Relaxed structures: Fm-3m Au(111) on Pnma Ru4Si3(001)

8 cells of Au(111) on 3 of Ru4Si3(001), with [1-21] along [100]; the film is strained by +3.4% and +2.7% in the plane and −3.9% along its normal. The learned potential PET-MAD placed the film on the substrate, for up to three pairs of terminations. DFT then relaxed up to 6 Å on each side of the interface, with the rest of the substrate held and the rest of the film rigid, and the same atoms of each slab alone.

The strained slab of Fm-3m Au(111) alone (Au40), relaxed in r2SCAN+rVV10:
40
Lattice="0 5.1723 0 -12.0214 0 0 0 0 22.4" pbc="T T F"
Au -9.537 1.475 6.642
Au -6.531 1.475 6.642
Au -3.526 1.475 6.642
Au -0.52 1.475 6.642
Au -11.039 4.061 6.642
Au -8.034 4.061 6.642
Au -5.029 4.061 6.642
Au -2.023 4.061 6.642
Au -11.041 0.616 8.928
Au -8.035 0.616 8.928
Au -5.03 0.616 8.928
Au -2.025 0.616 8.928
Au -9.538 3.202 8.928
Au -6.533 3.202 8.928
Au -3.527 3.202 8.928
Au -0.522 3.202 8.928
Au -11.041 2.328 11.198
Au -8.036 2.328 11.198
Au -5.031 2.328 11.198
Au -2.025 2.328 11.198
Au -9.539 4.914 11.198
Au -6.534 4.914 11.198
Au -3.528 4.914 11.198
Au -0.523 4.914 11.198
Au -9.539 1.465 13.471
Au -6.534 1.465 13.471
Au -3.528 1.465 13.471
Au -0.523 1.465 13.471
Au -11.042 4.051 13.471
Au -8.036 4.051 13.471
Au -5.031 4.051 13.471
Au -2.026 4.051 13.471
Au -11.041 0.607 15.79
Au -8.036 0.607 15.79
Au -5.03 0.607 15.79
Au -2.025 0.607 15.79
Au -9.538 3.193 15.79
Au -6.533 3.193 15.79
Au -3.528 3.193 15.79
Au -0.522 3.193 15.79

The interface (Au40Ru48Si36), relaxed in r2SCAN+rVV10:
124
Lattice="0 5.1723 0 -12.0214 0 0 0 0 40.32" pbc="T T F"
Si -11.018 2.55 6.7
Si -7.011 2.55 6.7
Si -3.004 2.55 6.7
Ru -11.015 5.031 6.798
Ru -7.008 5.031 6.798
Ru -3.001 5.031 6.798
Ru -9.013 1.786 7.619
Ru -5.006 1.786 7.619
Ru -0.999 1.786 7.619
Si -9.01 4.556 8.073
Si -5.003 4.556 8.073
Si -0.996 4.556 8.073
Ru -11.017 3.359 8.948
Ru -7.01 3.359 8.948
Ru -3.003 3.359 8.948
Ru -11.019 0.775 9.367
Ru -7.011 0.775 9.367
Ru -3.004 0.775 9.367
Si -9.013 1.975 10.074
Si -5.006 1.975 10.074
Si -0.999 1.975 10.074
Ru -9.016 4.358 10.577
Ru -5.009 4.358 10.577
Ru -1.002 4.358 10.577
Ru -11.02 2.539 11.567
Ru -7.013 2.539 11.567
Ru -3.005 2.539 11.567
Si -11.02 5.148 11.623
Si -7.013 5.148 11.623
Si -3.005 5.148 11.623
Si -9.016 3.367 12.816
Si -5.009 3.367 12.816
Si -1.002 3.367 12.816
Ru -9.016 0.896 12.885
Ru -5.009 0.896 12.885
Ru -1.002 0.896 12.885
Ru -11.02 4.276 13.901
Ru -7.013 4.276 13.901
Ru -3.005 4.276 13.901
Si -11.02 1.805 13.97
Si -7.013 1.805 13.97
Si -3.005 1.805 13.97
Si -9.016 0.025 15.164
Si -5.009 0.025 15.164
Si -1.002 0.025 15.164
Ru -9.016 2.633 15.22
Ru -5.009 2.633 15.22
Ru -1.002 2.633 15.22
Ru -11.02 0.82 16.201
Ru -7.013 0.82 16.201
Ru -3.005 0.82 16.201
Si -11.02 3.228 16.639
Si -7.013 3.228 16.639
Si -3.005 3.228 16.639
Ru -9.016 4.376 17.43
Ru -5.009 4.376 17.43
Ru -1.002 4.376 17.43
Ru -9.025 1.783 17.901
Ru -5.009 1.78 17.883
Ru -0.992 1.783 17.901
Si -11.019 0.729 18.84
Si -7.011 0.693 18.783
Si -3.006 0.692 18.78
Ru -11.02 3.447 19.112
Ru -7.012 3.414 19.103
Ru -3.005 3.413 19.103
Ru -8.997 0.03 20.095
Ru -5.008 0.041 20.094
Ru -1.021 0.029 20.095
Si -9.019 2.616 20.14
Si -5.009 2.613 20.104
Si -0.998 2.615 20.14
Ru -11.019 1.632 21.366
Ru -7.002 1.682 21.399
Ru -3.015 1.683 21.4
Si -11.019 4.345 21.411
Si -7.019 4.384 21.383
Si -2.998 4.385 21.382
Si -8.985 0.788 22.439
Si -1.032 0.791 22.439
Ru -9.015 3.466 22.397
Ru -5.008 3.472 22.357
Ru -1.002 3.466 22.398
Si -5.008 0.876 22.477
Au -6.662 2.26 24.237
Au -3.329 2.275 24.231
Au -11.012 4.399 24.254
Au -7.919 4.774 24.543
Au -2.071 4.787 24.549
Au -9.599 1.91 24.569
Au -0.384 1.911 24.564
Au -4.992 4.916 24.64
Au -9.529 3.807 26.737
Au -0.46 3.808 26.738
Au -11.006 1.134 26.836
Au -7.932 1.295 26.792
Au -2.055 1.302 26.792
Au -4.993 1.404 26.772
Au -6.499 3.853 26.768
Au -3.49 3.855 26.769
Au -9.502 0.408 29.047
Au -6.497 0.408 29.047
Au -3.491 0.408 29.047
Au -0.486 0.408 29.047
Au -11.005 2.994 29.047
Au -7.999 2.994 29.047
Au -4.994 2.994 29.047
Au -1.989 2.994 29.047
Au -9.502 2.132 31.32
Au -6.497 2.132 31.32
Au -3.492 2.132 31.32
Au -0.486 2.132 31.32
Au -11.005 4.718 31.32
Au -8 4.718 31.32
Au -4.994 4.718 31.32
Au -1.989 4.718 31.32
Au -11.004 1.274 33.639
Au -7.999 1.274 33.639
Au -4.993 1.274 33.639
Au -1.988 1.274 33.639
Au -9.501 3.86 33.639
Au -6.496 3.86 33.639
Au -3.491 3.86 33.639
Au -0.485 3.86 33.639

The interface (Au40Ru48Si36), relaxed in r2SCAN+rVV10:
124
Lattice="0 5.1723 0 -12.0214 0 0 0 0 40.32" pbc="T T F"
Ru -9.012 2.197 6.816
Ru -5.005 2.197 6.816
Ru -0.998 2.197 6.816
Si -9.015 4.886 6.9
Si -5.008 4.886 6.9
Si -1.001 4.886 6.9
Ru -11.013 3.312 7.602
Ru -7.006 3.312 7.602
Ru -2.999 3.312 7.602
Ru -11.02 0.66 8.039
Ru -7.013 0.66 8.039
Ru -3.005 0.66 8.039
Si -9.014 1.732 9.092
Si -5.007 1.732 9.092
Si -1 1.732 9.092
Ru -9.014 4.321 9.323
Ru -5.007 4.321 9.323
Ru -1 4.321 9.323
Ru -11.019 2.518 10.241
Ru -7.012 2.518 10.241
Ru -3.005 2.518 10.241
Si -11.018 5.127 10.342
Si -7.011 5.127 10.342
Si -3.004 5.127 10.342
Si -9.016 3.367 11.526
Si -5.009 3.367 11.526
Si -1.002 3.367 11.526
Ru -9.016 0.896 11.595
Ru -5.009 0.896 11.595
Ru -1.002 0.896 11.595
Ru -11.02 4.276 12.611
Ru -7.013 4.276 12.611
Ru -3.005 4.276 12.611
Si -11.02 1.805 12.68
Si -7.013 1.805 12.68
Si -3.005 1.805 12.68
Si -9.016 0.025 13.874
Si -5.009 0.025 13.874
Si -1.002 0.025 13.874
Ru -9.016 2.633 13.93
Ru -5.009 2.633 13.93
Ru -1.002 2.633 13.93
Ru -11.02 0.82 14.911
Ru -7.013 0.82 14.911
Ru -3.005 0.82 14.911
Si -11.02 3.228 15.349
Si -7.013 3.228 15.349
Si -3.005 3.228 15.349
Ru -9.016 4.376 16.14
Ru -5.009 4.376 16.14
Ru -1.002 4.376 16.14
Ru -9.016 1.79 16.622
Ru -5.009 1.79 16.622
Ru -1.002 1.79 16.622
Si -11.02 0.695 17.453
Si -7.011 0.698 17.456
Si -3.006 0.698 17.456
Ru -11.02 3.442 17.789
Ru -7.011 3.449 17.796
Ru -3.006 3.449 17.795
Ru -9.02 0.027 18.847
Ru -0.998 0.027 18.848
Ru -5.008 0.031 18.854
Si -9.018 2.632 18.881
Si -5.008 2.634 18.888
Si -0.999 2.633 18.881
Ru -11.019 1.742 20.04
Ru -7.019 1.718 20.011
Ru -2.997 1.719 20.011
Si -11.02 4.384 19.985
Si -7.005 4.367 20.02
Si -3.012 4.366 20.02
Si -9.009 0.876 21.237
Si -1.007 0.876 21.238
Ru -9.01 3.419 21.205
Ru -5.009 3.37 21.205
Ru -1.007 3.419 21.206
Si -5.008 0.858 21.26
Ru -11.018 5.152 22.247
Si -7.056 2.493 22.32
Si -2.962 2.492 22.321
Ru -7.008 5.165 22.28
Ru -3.01 5.165 22.279
Si -11.018 2.594 22.351
Au -9.353 3.964 24.136
Au -0.641 3.953 24.142
Au -5.002 0.903 24.153
Au -8.075 1.288 24.435
Au -1.918 1.278 24.429
Au -6.4 3.59 24.442
Au -3.587 3.591 24.447
Au -11.005 1.455 24.504
Au -6.474 0.323 26.631
Au -3.518 0.323 26.631
Au -9.508 0.388 26.656
Au -0.485 0.386 26.655
Au -4.996 2.826 26.717
Au -8.07 2.998 26.671
Au -1.921 2.992 26.672
Au -11.006 3.101 26.651
Au -9.504 2.109 28.934
Au -6.498 2.109 28.934
Au -3.493 2.109 28.934
Au -0.488 2.109 28.934
Au -11.007 4.695 28.934
Au -8.001 4.695 28.934
Au -4.996 4.695 28.934
Au -1.99 4.695 28.934
Au -11.007 1.246 31.207
Au -8.001 1.246 31.207
Au -4.996 1.246 31.207
Au -1.991 1.246 31.207
Au -9.504 3.833 31.207
Au -6.499 3.833 31.207
Au -3.493 3.833 31.207
Au -0.488 3.833 31.207
Au -9.503 0.388 33.526
Au -6.498 0.388 33.526
Au -3.493 0.388 33.526
Au -0.487 0.388 33.526
Au -11.006 2.974 33.526
Au -8.001 2.974 33.526
Au -4.995 2.974 33.526
Au -1.99 2.974 33.526
